Relaxed structures from a DFT study of Cu on Si's site at the Si core of the basal 90° Shockley partial in SiC (P63mc)

They can include metastable forms and reference structures, such as a clean host or a free molecule. Learned potentials proposed many of the starting structures, and made any amorphous part.

The defect in the dipole's cell (C448CuSi447, charge -2, net moment 1 μB), relaxed in r2SCAN:
896
Lattice="19.5527 -20.1928 -1.5565 17.7566 20.1928 1.5522 0 0 12.3107" pbc="T T T"
Si 8.975 -2.386 -0.184
C 8.89 -5.503 -0.063
C 17.577 -17.965 -0.017
Si 19.366 -17.343 -0.011
C 19.455 -15.45 -0.012
Si 15.937 -14.795 -0.013
Si 21.242 -14.825 -0.012
C 15.972 -12.904 -0.012
C 21.284 -12.924 -0.013
Si 14.207 -12.273 -0.013
Si 19.512 -12.289 -0.012
Si 24.853 -12.31 -0.02
C 14.206 -10.398 -0.013
C 19.521 -10.398 -0.011
C 24.866 -10.402 -0.014
Si 12.43 -9.789 -0.014
Si 17.743 -9.765 -0.011
Si 23.084 -9.756 -0.012
Si 28.433 -9.758 -0.016
C 12.413 -7.913 -0.019
C 17.721 -7.873 -0.01
C 23.075 -7.85 -0.009
C 28.441 -7.833 -0.009
Si 8.884 -7.354 -0.035
Si 14.172 -7.281 -0.012
Si 19.491 -7.239 -0.008
Si 24.858 -7.196 -0.008
Si 30.231 -7.2 -0.017
C 14.131 -5.404 -0.008
C 19.437 -5.353 -0.006
C 24.828 -5.295 -0.004
C 30.257 -5.285 -0.021
Si 10.645 -4.887 -0.018
Si 5.408 -4.813 -0.021
Si 15.877 -4.747 -0.005
Si 21.206 -4.704 -0.006
Si 32.074 -4.684 -0.013
Si 26.616 -4.614 0.024
C 10.653 -3.055 -0.008
C 5.49 -2.926 -0.019
C 15.775 -2.856 0.004
C 21.089 -2.814 -0.007
C 32.157 -2.78 -0.018
Si 13.992 -2.253 0.005
Si 3.789 -2.239 0.01
Si 19.278 -2.196 -0.002
Si 24.644 -2.104 0.016
Si 30.359 -2.101 -0.031
C 13.786 -0.366 0.03
C 19.059 -0.313 0.003
C 36.008 -0.303 -0.008
C 26.564 -2.7 0.076
C 4.054 -0.346 0.07
Si 5.931 0.243 0.122
Si 11.994 0.229 0.072
Si 27.089 0.581 0.317
Si 9.408 0.204 1.202
C 8.072 -3.027 1.363
C 8.969 2.095 1.413
C 20.231 -17.981 1.531
C 22.12 -15.468 1.528
C 16.806 -15.432 1.525
Si 23.92 -14.852 1.521
Si 18.582 -14.81 1.526
C 13.33 -12.878 1.527
C 18.624 -12.914 1.526
C 23.954 -12.942 1.521
Si 16.857 -12.281 1.526
Si 22.178 -12.296 1.525
C 11.552 -10.405 1.527
C 16.861 -10.398 1.527
C 22.191 -10.398 1.527
C 27.54 -10.411 1.522
Si 9.773 -9.807 1.523
Si 15.085 -9.775 1.527
Si 20.409 -9.762 1.528
Si 25.76 -9.753 1.525
C 9.766 -7.94 1.511
C 15.064 -7.891 1.526
C 20.391 -7.865 1.53
C 25.762 -7.837 1.53
Si 11.53 -7.324 1.526
Si 16.826 -7.255 1.53
Si 22.168 -7.224 1.531
Si 27.546 -7.182 1.534
C 6.256 -5.455 1.516
C 11.509 -5.462 1.53
C 16.773 -5.37 1.533
C 22.118 -5.337 1.533
C 27.552 -5.269 1.545
Si 8.03 -4.877 1.457
Si 13.244 -4.786 1.53
Si 18.531 -4.723 1.534
Si 23.893 -4.669 1.535
Si 29.371 -4.642 1.53
C 2.887 -2.871 1.541
C 13.168 -2.895 1.543
C 18.415 -2.833 1.537
C 23.774 -2.793 1.538
C 29.434 -2.744 1.529
Si 6.372 -2.359 1.526
Si 11.398 -2.31 1.527
Si 16.617 -2.215 1.544
Si 21.954 -2.168 1.536
Si 33.108 -2.17 1.524
C 1.343 -0.317 1.549
C 21.7 -0.296 1.537
C 33.354 -0.279 1.496
Si 19.917 0.324 1.543
Si 35.153 0.336 1.521
Si 29.879 0.409 1.504
Cu 25.122 0.481 1.452
C 3.353 2.193 1.55
C 19.735 2.219 1.546
C 30.076 2.299 1.549
Si 5.181 2.796 1.544
Si 10.756 2.757 1.516
Si 16.162 2.82 1.548
Si 21.495 2.851 1.547
Si 31.848 2.895 1.538
C 5.249 4.696 1.535
C 10.69 4.66 1.531
C 16.071 4.712 1.544
C 21.403 4.747 1.548
C 31.923 4.784 1.54
Si 7.057 5.308 1.508
Si 12.473 5.316 1.54
Si 17.846 5.352 1.545
Si 28.431 5.468 1.545
C 7.078 7.228 1.527
C 12.445 7.226 1.541
C 17.8 7.25 1.545
C 23.121 7.283 1.548
C 28.435 7.336 1.541
Si 10.656 7.855 1.538
Si 16.017 7.869 1.544
Si 21.347 7.882 1.546
Si 26.653 7.913 1.547
C 10.658 9.772 1.541
C 16.007 9.765 1.544
C 21.329 9.765 1.543
C 26.646 9.78 1.538
Si 14.23 10.403 1.544
Si 19.56 10.394 1.544
Si 24.868 10.381 1.54
C 14.251 12.309 1.546
C 19.572 12.287 1.544
C 24.866 12.252 1.535
Si 16.039 12.93 1.546
Si 21.347 12.897 1.542
C 16.094 14.825 1.548
C 21.389 14.781 1.543
Si 17.889 15.45 1.548
Si 27.614 -2.071 1.592
C 11.156 -0.42 1.593
C 16.394 -0.331 1.561
Si 3.15 0.302 1.567
Si 14.577 0.285 1.584
C 14.385 2.178 1.552
C 24.951 2.464 1.572
Si 26.654 2.991 1.597
C 26.687 4.869 1.571
Si 23.16 5.392 1.553
C 18.003 17.346 1.554
Si 16.251 17.995 1.55
C 28.082 -0.214 1.702
C 6.745 -0.523 1.758
C 8.277 -0.527 2.471
Si 8.809 -2.357 2.906
Si 8.883 -7.34 3.045
C 8.879 -5.478 3.02
Si 10.619 -4.831 3.05
Si 24.653 -2.081 3.05
C 30.793 -0.243 2.995
Si 32.54 0.362 3.042
Si 7.943 2.719 2.972
C 7.955 4.641 3.026
C 17.572 -17.964 3.062
Si 19.362 -17.342 3.067
C 19.452 -15.449 3.065
Si 15.948 -14.783 3.065
Si 21.24 -14.824 3.065
C 15.979 -12.897 3.066
C 21.282 -12.923 3.064
Si 14.209 -12.276 3.067
Si 19.511 -12.289 3.066
Si 24.855 -12.312 3.058
C 14.208 -10.402 3.067
C 19.52 -10.398 3.067
C 24.867 -10.403 3.064
Si 12.433 -9.793 3.064
Si 17.742 -9.766 3.067
Si 23.084 -9.756 3.066
Si 28.432 -9.758 3.064
C 12.419 -7.923 3.06
C 17.72 -7.874 3.068
C 23.076 -7.85 3.069
C 28.441 -7.832 3.073
Si 14.175 -7.282 3.064
Si 19.49 -7.24 3.069
Si 24.858 -7.196 3.069
Si 30.231 -7.2 3.073
C 14.134 -5.405 3.065
C 19.435 -5.353 3.073
C 24.829 -5.296 3.072
C 30.258 -5.285 3.08
Si 5.409 -4.819 3.065
Si 15.877 -4.744 3.072
Si 21.204 -4.705 3.072
Si 32.08 -4.691 3.071
Si 26.612 -4.608 3.074
C 5.495 -2.94 3.073
C 10.575 -2.935 3.057
C 15.772 -2.852 3.08
C 21.083 -2.817 3.075
C 32.174 -2.798 3.074
C 26.557 -2.688 3.077
Si 3.784 -2.248 3.08
Si 13.984 -2.247 3.087
Si 19.274 -2.196 3.077
Si 30.394 -2.105 3.061
C 3.972 -0.35 3.109
C 13.701 -0.365 3.142
C 19.048 -0.314 3.075
C 24.317 -0.286 3.11
C 35.998 -0.302 3.072
Si 5.765 0.24 3.146
Si 0.499 0.321 3.091
Si 17.257 0.31 3.087
Si 22.583 0.342 3.062
C 6.069 2.13 3.067
C 11.664 2.12 3.087
C 17.075 2.204 3.084
C 22.366 2.242 3.089
C 32.706 2.256 3.07
C 27.537 2.397 3.15
Si 2.485 2.829 3.091
Si 13.459 2.782 3.091
Si 18.838 2.839 3.081
Si 24.099 2.915 3.087
Si 34.478 2.869 3.072
Si 29.272 3.005 3.09
C 13.379 4.681 3.082
C 18.745 4.73 3.083
C 24.029 4.812 3.113
C 29.306 4.861 3.081
Si 9.761 5.279 3.065
Si 15.162 5.334 3.084
Si 20.511 5.367 3.084
Si 25.784 5.441 3.1
Si 31.07 5.439 3.08
C 9.759 7.207 3.075
C 15.123 7.239 3.083
C 20.465 7.262 3.084
C 25.772 7.317 3.091
Si 7.979 7.864 3.069
Si 13.336 7.861 3.082
Si 18.688 7.875 3.083
Si 23.995 7.899 3.087
Si 29.312 7.922 3.081
C 13.332 9.767 3.083
C 18.673 9.765 3.083
C 23.984 9.772 3.08
Si 11.553 10.421 3.081
Si 16.9 10.398 3.083
Si 22.213 10.388 3.081
C 11.568 12.344 3.084
C 16.918 12.298 3.084
C 22.217 12.271 3.08
Si 18.699 12.917 3.084
Si 23.991 12.867 3.074
Si 13.364 12.954 3.083
C 18.752 14.808 3.086
C 13.409 14.853 3.084
Si 20.537 15.427 3.084
Si 15.217 15.469 3.086
C 15.325 17.367 3.086
Si 18.909 17.979 3.093
Si 11.825 0.22 3.188
Si 27.823 0.577 3.419
Si 8.34 0.213 4.294
C 8.057 -3.006 4.496
Si 29.937 0.54 4.457
C 8.797 2.081 4.503
C 20.229 -17.979 4.604
Si 22.035 -17.36 4.609
C 22.119 -15.466 4.602
C 16.805 -15.435 4.604
Si 23.919 -14.85 4.596
Si 18.582 -14.811 4.606
C 13.324 -12.887 4.605
C 18.624 -12.914 4.605
C 23.954 -12.941 4.597
Si 16.857 -12.281 4.606
Si 22.178 -12.296 4.602
C 11.551 -10.407 4.603
C 16.861 -10.397 4.606
C 22.191 -10.398 4.605
C 27.539 -10.412 4.599
Si 9.774 -9.808 4.598
Si 15.085 -9.773 4.605
Si 20.409 -9.762 4.606
Si 25.76 -9.753 4.603
C 9.767 -7.943 4.584
C 15.063 -7.889 4.605
C 20.391 -7.864 4.608
C 25.761 -7.835 4.608
Si 11.529 -7.322 4.59
Si 16.826 -7.254 4.607
Si 22.169 -7.224 4.608
Si 27.542 -7.174 4.611
C 6.257 -5.461 4.597
C 11.508 -5.456 4.583
C 16.772 -5.37 4.611
C 22.121 -5.335 4.611
C 27.532 -5.246 4.623
Si 8.021 -4.868 4.556
Si 13.25 -4.797 4.604
Si 18.53 -4.724 4.612
Si 23.9 -4.671 4.614
Si 29.332 -4.598 4.606
C 2.89 -2.865 4.62
C 13.183 -2.916 4.615
C 18.412 -2.833 4.616
C 23.8 -2.794 4.616
C 29.334 -2.631 4.601
Si 11.417 -2.363 4.627
Si 6.376 -2.299 4.609
Si 16.617 -2.215 4.619
Si 21.955 -2.167 4.609
Si 33.119 -2.172 4.603
C 1.358 -0.318 4.639
C 16.406 -0.33 4.626
C 21.669 -0.292 4.597
C 33.352 -0.28 4.597
Si 14.601 0.287 4.642
Si 19.895 0.324 4.612
Si 35.15 0.337 4.611
Si 25.078 0.372 4.598
C 3.367 2.187 4.633
C 14.401 2.181 4.625
C 19.723 2.22 4.622
C 24.958 2.283 4.644
C 30.14 2.391 4.616
Si 10.687 2.684 4.6
Si 5.202 2.781 4.627
Si 16.169 2.823 4.623
Si 21.477 2.857 4.614
Si 31.885 2.934 4.613
C 10.657 4.619 4.611
C 5.256 4.686 4.615
C 16.075 4.714 4.622
C 21.395 4.751 4.626
C 26.663 4.839 4.648
C 31.942 4.81 4.617
Si 7.064 5.294 4.588
Si 12.456 5.295 4.617
Si 17.848 5.353 4.622
Si 23.145 5.416 4.628
Si 28.423 5.447 4.627
C 7.081 7.22 4.604
C 12.437 7.216 4.618
C 17.801 7.251 4.622
C 23.114 7.297 4.629
C 28.428 7.32 4.622
Si 10.654 7.856 4.615
Si 16.018 7.869 4.621
Si 21.342 7.888 4.624
Si 26.651 7.913 4.624
C 10.658 9.772 4.618
C 16.007 9.766 4.621
C 21.327 9.769 4.621
C 26.645 9.778 4.616
Si 14.23 10.405 4.62
Si 19.558 10.395 4.622
Si 24.869 10.383 4.617
C 14.25 12.312 4.622
C 19.57 12.287 4.622
C 24.868 12.257 4.612
Si 16.039 12.931 4.622
Si 21.346 12.897 4.62
C 16.094 14.826 4.624
C 21.388 14.779 4.621
Si 17.889 15.451 4.625
C 18.002 17.35 4.631
Si 16.248 17.996 4.627
Si 27.358 -2.053 4.664
C 6.593 -0.403 4.688
Si 3.177 0.297 4.665
Si 26.662 2.97 4.669
C 11.026 -0.534 4.837
C 26.876 -0.228 4.793
C 9.483 -0.554 5.513
Si 8.975 -2.386 5.971
C 17.579 -17.965 6.138
Si 19.368 -17.343 6.144
C 19.456 -15.45 6.143
Si 15.937 -14.796 6.142
Si 21.243 -14.825 6.143
C 15.971 -12.904 6.143
C 21.284 -12.924 6.142
Si 14.205 -12.275 6.142
Si 19.512 -12.289 6.143
Si 24.853 -12.31 6.135
C 14.206 -10.4 6.142
C 19.521 -10.398 6.144
C 24.866 -10.402 6.141
Si 12.43 -9.789 6.141
Si 17.743 -9.765 6.144
Si 23.084 -9.756 6.144
Si 28.433 -9.759 6.139
C 12.413 -7.914 6.136
C 17.72 -7.873 6.146
C 23.076 -7.85 6.147
C 28.442 -7.834 6.145
Si 8.884 -7.353 6.12
Si 14.172 -7.281 6.144
Si 19.491 -7.24 6.147
Si 24.859 -7.199 6.148
Si 30.232 -7.203 6.137
C 8.89 -5.503 6.093
C 14.131 -5.404 6.147
C 30.259 -5.289 6.132
Si 10.645 -4.886 6.137
Si 5.408 -4.813 6.134
Si 21.203 -4.704 6.149
Si 32.076 -4.687 6.141
C 10.653 -3.055 6.147
C 5.49 -2.926 6.136
C 32.162 -2.783 6.136
Si 30.367 -2.104 6.12
C 24.229 -0.264 6.132
C 36.008 -0.303 6.145
C 30.64 -0.214 6.066
Si 22.487 0.344 6.136
Si 32.485 0.371 6.116
C 11.691 2.121 6.143
Si 7.954 2.722 6.091
C 7.959 4.644 6.126
Si 9.761 5.283 6.145
Si 7.979 7.864 6.146
C 19.435 -5.353 6.15
C 24.83 -5.297 6.156
Si 15.877 -4.746 6.151
Si 26.615 -4.615 6.184
C 15.775 -2.856 6.159
C 21.081 -2.814 6.151
C 26.559 -2.686 6.243
Si 13.992 -2.253 6.16
Si 3.788 -2.239 6.165
Si 19.27 -2.196 6.155
Si 24.628 -2.114 6.169
C 13.786 -0.365 6.185
C 4.054 -0.346 6.225
C 19.046 -0.312 6.162
Si 11.994 0.229 6.227
Si 0.494 0.322 6.164
Si 17.244 0.31 6.172
C 6.099 2.139 6.183
C 17.07 2.204 6.166
C 22.346 2.245 6.158
C 32.699 2.257 6.151
C 27.515 2.359 6.223
Si 13.47 2.794 6.155
Si 18.834 2.837 6.162
Si 24.07 2.929 6.154
Si 29.263 2.946 6.169
Si 34.477 2.866 6.155
C 13.384 4.688 6.157
C 18.743 4.729 6.163
C 24.028 4.806 6.163
C 29.295 4.823 6.165
Si 15.165 5.337 6.158
Si 20.507 5.368 6.163
Si 25.782 5.441 6.177
Si 31.061 5.424 6.157
C 9.76 7.21 6.152
C 15.125 7.24 6.159
C 20.463 7.262 6.163
C 25.77 7.314 6.167
Si 13.337 7.86 6.156
Si 18.686 7.875 6.162
Si 23.994 7.902 6.164
Si 29.31 7.92 6.158
C 13.334 9.765 6.158
C 18.672 9.765 6.161
C 23.984 9.773 6.158
Si 11.555 10.417 6.158
Si 16.899 10.398 6.161
Si 22.212 10.388 6.159
C 11.574 12.333 6.161
C 16.918 12.298 6.161
C 22.217 12.271 6.158
Si 18.699 12.918 6.161
Si 23.992 12.864 6.153
Si 13.367 12.951 6.162
C 13.415 14.849 6.164
C 18.752 14.81 6.163
Si 20.538 15.429 6.163
Si 15.22 15.468 6.164
C 15.331 17.366 6.166
Si 18.91 17.98 6.173
Si 5.931 0.243 6.278
Si 27.158 0.54 6.511
Si 9.408 0.204 7.358
C 8.072 -3.027 7.518
Si 8.03 -4.877 7.613
C 33.358 -0.279 7.649
Si 25.075 0.531 7.566
C 8.969 2.095 7.569
C 20.231 -17.981 7.687
C 22.12 -15.468 7.684
C 16.808 -15.432 7.68
Si 23.92 -14.852 7.677
Si 18.583 -14.809 7.681
C 13.328 -12.88 7.682
C 18.624 -12.913 7.681
C 23.954 -12.942 7.676
Si 16.857 -12.281 7.681
Si 22.178 -12.296 7.68
C 11.551 -10.407 7.681
C 16.861 -10.398 7.682
C 22.191 -10.398 7.682
C 27.541 -10.412 7.677
Si 9.773 -9.807 7.679
Si 15.085 -9.775 7.681
Si 20.409 -9.762 7.683
Si 25.761 -9.756 7.68
C 9.766 -7.94 7.666
C 15.064 -7.892 7.681
C 20.391 -7.865 7.686
C 25.764 -7.841 7.684
Si 11.53 -7.324 7.681
Si 16.826 -7.255 7.685
Si 22.168 -7.225 7.686
Si 27.548 -7.186 7.688
C 6.256 -5.455 7.671
C 11.509 -5.462 7.685
C 16.773 -5.371 7.689
C 22.118 -5.336 7.689
C 27.557 -5.272 7.699
Si 13.244 -4.786 7.686
Si 18.529 -4.724 7.69
Si 23.893 -4.676 7.691
Si 29.381 -4.653 7.685
C 2.887 -2.871 7.696
C 13.168 -2.895 7.699
C 18.411 -2.833 7.695
C 23.772 -2.789 7.696
C 29.454 -2.759 7.683
Si 6.372 -2.359 7.681
Si 11.398 -2.31 7.682
Si 16.614 -2.215 7.701
Si 21.939 -2.175 7.695
Si 33.112 -2.172 7.679
C 11.156 -0.42 7.749
C 1.343 -0.317 7.704
C 16.39 -0.33 7.72
C 21.688 -0.294 7.697
Si 3.15 0.302 7.722
Si 14.575 0.285 7.741
Si 19.898 0.325 7.703
Si 35.155 0.336 7.675
Si 29.92 0.393 7.668
C 3.353 2.193 7.705
C 14.385 2.178 7.708
C 19.728 2.22 7.702
C 30.084 2.289 7.707
C 24.911 2.389 7.711
Si 5.181 2.796 7.699
Si 10.756 2.757 7.671
Si 16.161 2.82 7.704
Si 21.478 2.859 7.701
Si 31.854 2.893 7.694
C 5.249 4.696 7.69
C 10.69 4.659 7.687
C 16.07 4.712 7.7
C 21.398 4.749 7.704
C 31.922 4.781 7.695
C 26.665 4.851 7.726
Si 7.057 5.308 7.664
Si 12.473 5.316 7.696
Si 17.845 5.352 7.701
Si 23.151 5.399 7.709
Si 28.424 5.457 7.7
C 7.078 7.228 7.682
C 12.445 7.226 7.696
C 17.799 7.25 7.7
C 23.119 7.284 7.704
C 28.427 7.326 7.696
Si 10.656 7.855 7.693
Si 16.016 7.869 7.699
Si 21.344 7.884 7.701
Si 26.65 7.915 7.702
C 10.659 9.772 7.696
C 16.007 9.765 7.699
C 21.329 9.766 7.699
C 26.645 9.78 7.693
Si 14.23 10.403 7.699
Si 19.559 10.394 7.699
Si 24.868 10.383 7.696
C 14.251 12.309 7.7
C 19.571 12.287 7.7
C 24.867 12.253 7.691
Si 16.039 12.93 7.701
Si 21.347 12.898 7.697
C 16.094 14.825 7.702
C 21.388 14.781 7.698
Si 17.889 15.45 7.703
C 18.003 17.347 7.709
Si 16.251 17.995 7.704
Si 27.653 -2.089 7.755
Si 26.66 2.99 7.753
C 6.745 -0.523 7.913
C 28.157 -0.238 7.87
C 8.277 -0.527 8.627
Si 8.809 -2.357 9.061
C 24.415 -0.238 9.148
Si 7.943 2.719 9.127
C 17.574 -17.964 9.219
Si 19.363 -17.342 9.223
C 19.453 -15.449 9.221
Si 15.949 -14.782 9.22
Si 21.24 -14.824 9.22
C 15.979 -12.896 9.221
C 21.283 -12.923 9.219
Si 14.21 -12.275 9.222
Si 19.511 -12.289 9.221
Si 24.855 -12.312 9.213
C 14.209 -10.401 9.221
C 19.52 -10.398 9.222
C 24.867 -10.404 9.219
Si 12.433 -9.793 9.218
Si 17.742 -9.766 9.222
Si 23.085 -9.757 9.221
Si 28.433 -9.759 9.219
C 12.419 -7.923 9.214
C 17.72 -7.875 9.223
C 23.076 -7.851 9.224
C 28.443 -7.834 9.227
Si 8.883 -7.34 9.201
Si 14.175 -7.282 9.219
Si 19.49 -7.24 9.225
Si 24.86 -7.202 9.222
Si 30.233 -7.203 9.229
C 8.879 -5.478 9.175
C 14.134 -5.405 9.221
C 19.434 -5.354 9.228
C 24.834 -5.303 9.222
C 30.262 -5.29 9.236
Si 5.409 -4.819 9.22
Si 10.619 -4.831 9.205
Si 15.876 -4.745 9.228
Si 21.203 -4.706 9.23
Si 32.084 -4.695 9.227
Si 26.619 -4.62 9.228
C 5.495 -2.94 9.228
C 10.575 -2.935 9.212
C 15.771 -2.852 9.237
C 21.08 -2.817 9.235
C 32.182 -2.802 9.23
C 26.571 -2.694 9.226
Si 3.784 -2.248 9.235
Si 13.983 -2.247 9.243
Si 19.271 -2.198 9.236
Si 24.676 -2.119 9.206
Si 30.407 -2.11 9.221
C 19.048 -0.315 9.238
C 35.998 -0.302 9.228
C 30.818 -0.25 9.162
Si 0.499 0.321 9.247
Si 17.255 0.31 9.247
Si 22.566 0.353 9.216
Si 32.556 0.361 9.203
C 6.069 2.13 9.222
C 11.664 2.12 9.243
C 17.075 2.204 9.242
C 22.359 2.245 9.242
C 32.712 2.256 9.227
Si 2.485 2.829 9.247
Si 13.458 2.782 9.247
Si 18.837 2.839 9.242
Si 34.482 2.87 9.228
Si 29.273 2.999 9.243
C 7.955 4.641 9.181
C 13.379 4.681 9.237
C 18.744 4.73 9.24
C 29.302 4.855 9.234
Si 9.761 5.279 9.221
Si 15.162 5.334 9.24
Si 20.509 5.368 9.244
Si 31.068 5.436 9.234
C 9.76 7.207 9.23
C 15.123 7.239 9.239
C 20.464 7.262 9.24
C 25.77 7.316 9.245
Si 7.979 7.863 9.225
Si 13.336 7.861 9.238
Si 18.687 7.875 9.239
Si 23.994 7.902 9.242
Si 29.31 7.919 9.236
C 13.333 9.767 9.238
C 18.672 9.765 9.238
C 23.984 9.773 9.235
Si 11.553 10.42 9.236
Si 16.9 10.398 9.238
Si 22.212 10.389 9.237
C 11.568 12.343 9.239
C 16.918 12.298 9.239
C 22.217 12.272 9.236
Si 18.699 12.917 9.239
Si 23.991 12.867 9.229
Si 13.365 12.953 9.238
C 18.752 14.808 9.241
C 13.411 14.852 9.238
Si 20.537 15.427 9.239
Si 15.218 15.468 9.241
C 15.327 17.366 9.241
Si 18.908 17.979 9.249
C 3.972 -0.35 9.264
C 13.699 -0.365 9.298
Si 5.765 0.24 9.301
Si 11.824 0.22 9.344
C 27.528 2.383 9.294
Si 24.079 2.923 9.268
C 24.032 4.803 9.257
Si 25.782 5.445 9.262
Si 27.872 0.566 9.575
Si 8.34 0.213 10.449
Si 29.956 0.546 10.62
C 9.767 -7.942 10.739
Si 11.529 -7.322 10.745
C 11.508 -5.456 10.738
Si 8.021 -4.868 10.712
C 8.057 -3.006 10.652
C 23.81 -2.799 10.747
C 8.796 2.081 10.658
Si 7.064 5.294 10.743
C 20.229 -17.979 10.761
Si 22.035 -17.36 10.765
C 22.119 -15.466 10.758
C 16.805 -15.434 10.759
Si 23.919 -14.85 10.752
Si 18.582 -14.811 10.761
C 13.328 -12.883 10.76
C 18.624 -12.914 10.76
C 23.954 -12.941 10.752
Si 16.857 -12.281 10.761
Si 22.178 -12.296 10.758
C 11.552 -10.404 10.757
C 16.861 -10.397 10.762
C 22.191 -10.398 10.76
C 27.54 -10.412 10.755
Si 9.774 -9.808 10.754
Si 15.085 -9.773 10.76
Si 20.409 -9.762 10.761
Si 25.761 -9.754 10.758
C 15.063 -7.889 10.76
C 20.391 -7.865 10.763
C 25.761 -7.836 10.763
Si 16.825 -7.254 10.762
Si 22.169 -7.224 10.764
Si 27.543 -7.177 10.766
C 6.257 -5.462 10.752
C 16.772 -5.371 10.766
C 22.122 -5.337 10.766
C 27.535 -5.252 10.776
Si 13.25 -4.797 10.76
Si 18.53 -4.724 10.768
Si 23.903 -4.675 10.758
Si 29.334 -4.6 10.761
C 2.89 -2.865 10.776
C 13.182 -2.917 10.77
C 18.412 -2.834 10.773
C 29.339 -2.634 10.754
Si 11.417 -2.364 10.783
Si 6.376 -2.299 10.764
Si 16.617 -2.216 10.776
Si 21.97 -2.169 10.768
Si 33.12 -2.172 10.762
Si 27.369 -2.056 10.822
C 6.593 -0.403 10.843
C 1.358 -0.317 10.795
C 16.406 -0.331 10.784
C 21.707 -0.29 10.751
C 33.356 -0.281 10.76
Si 3.177 0.297 10.821
Si 14.601 0.286 10.799
Si 19.913 0.325 10.767
Si 35.152 0.337 10.77
Si 25.116 0.369 10.766
C 3.367 2.187 10.789
C 14.401 2.181 10.781
C 19.73 2.22 10.779
C 24.964 2.279 10.788
C 30.145 2.396 10.768
Si 10.686 2.684 10.755
Si 5.202 2.781 10.783
Si 16.17 2.823 10.78
Si 21.485 2.854 10.789
Si 31.889 2.937 10.768
Si 26.665 2.977 10.827
C 10.656 4.619 10.766
C 5.256 4.686 10.77
C 16.075 4.714 10.778
C 21.399 4.749 10.78
C 26.664 4.843 10.799
C 31.944 4.812 10.771
Si 12.456 5.296 10.773
Si 17.848 5.353 10.779
Si 23.15 5.412 10.789
Si 28.425 5.449 10.785
C 7.081 7.22 10.76
C 12.437 7.215 10.774
C 17.801 7.251 10.778
C 23.115 7.294 10.779
C 28.429 7.322 10.777
Si 10.654 7.855 10.77
Si 16.018 7.869 10.777
Si 21.343 7.887 10.779
Si 26.651 7.913 10.782
C 10.659 9.772 10.774
C 16.008 9.765 10.777
C 21.327 9.768 10.776
C 26.645 9.778 10.771
Si 14.23 10.405 10.776
Si 19.558 10.395 10.777
Si 24.869 10.383 10.773
C 14.25 12.312 10.777
C 19.57 12.287 10.777
C 24.868 12.257 10.767
Si 16.039 12.931 10.778
Si 21.346 12.897 10.776
C 16.094 14.826 10.779
C 21.388 14.779 10.776
Si 17.889 15.451 10.781
C 18.002 17.35 10.786
Si 16.248 17.995 10.783
C 26.904 -0.234 10.911
C 11.025 -0.534 10.993
C 9.483 -0.554 11.669
C 24.25 -0.339 12.182
C 30.631 -0.211 12.228
Si 7.954 2.722 12.246
Si 0.495 0.322 12.321
Si 17.253 0.31 12.325
Si 22.564 0.337 12.313
Si 32.48 0.372 12.277
C 6.099 2.139 12.339
C 11.691 2.121 12.298
C 17.074 2.204 12.321
C 22.367 2.239 12.317
C 32.696 2.258 12.307
Si 13.47 2.794 12.31
Si 18.84 2.836 12.32
Si 24.106 2.906 12.348
Si 34.475 2.867 12.311
Si 29.262 2.957 12.318
C 7.959 4.644 12.281
C 13.384 4.688 12.312
C 18.745 4.728 12.318
C 24.032 4.805 12.31
C 29.301 4.834 12.32
Si 9.761 5.283 12.3
Si 15.165 5.337 12.314
Si 20.512 5.366 12.321
Si 25.785 5.439 12.34
Si 31.064 5.429 12.312
C 9.76 7.21 12.308
C 15.125 7.24 12.315
C 20.465 7.261 12.318
C 25.772 7.315 12.321
Si 7.979 7.864 12.302
Si 13.337 7.86 12.312
Si 18.688 7.875 12.317
Si 23.996 7.898 12.319
Si 29.313 7.923 12.313
C 13.334 9.765 12.313
C 18.673 9.765 12.316
C 23.984 9.772 12.313
Si 11.555 10.416 12.314
Si 16.9 10.398 12.316
Si 22.213 10.388 12.315
C 11.573 12.333 12.318
C 16.918 12.298 12.317
C 22.217 12.27 12.313
Si 18.699 12.918 12.317
Si 23.991 12.864 12.308
Si 13.367 12.951 12.319
C 13.415 14.849 12.322
C 18.752 14.809 12.319
Si 20.538 15.429 12.318
Si 15.22 15.468 12.32
C 15.332 17.365 12.323
Si 18.91 17.98 12.329
C 27.525 2.381 12.362
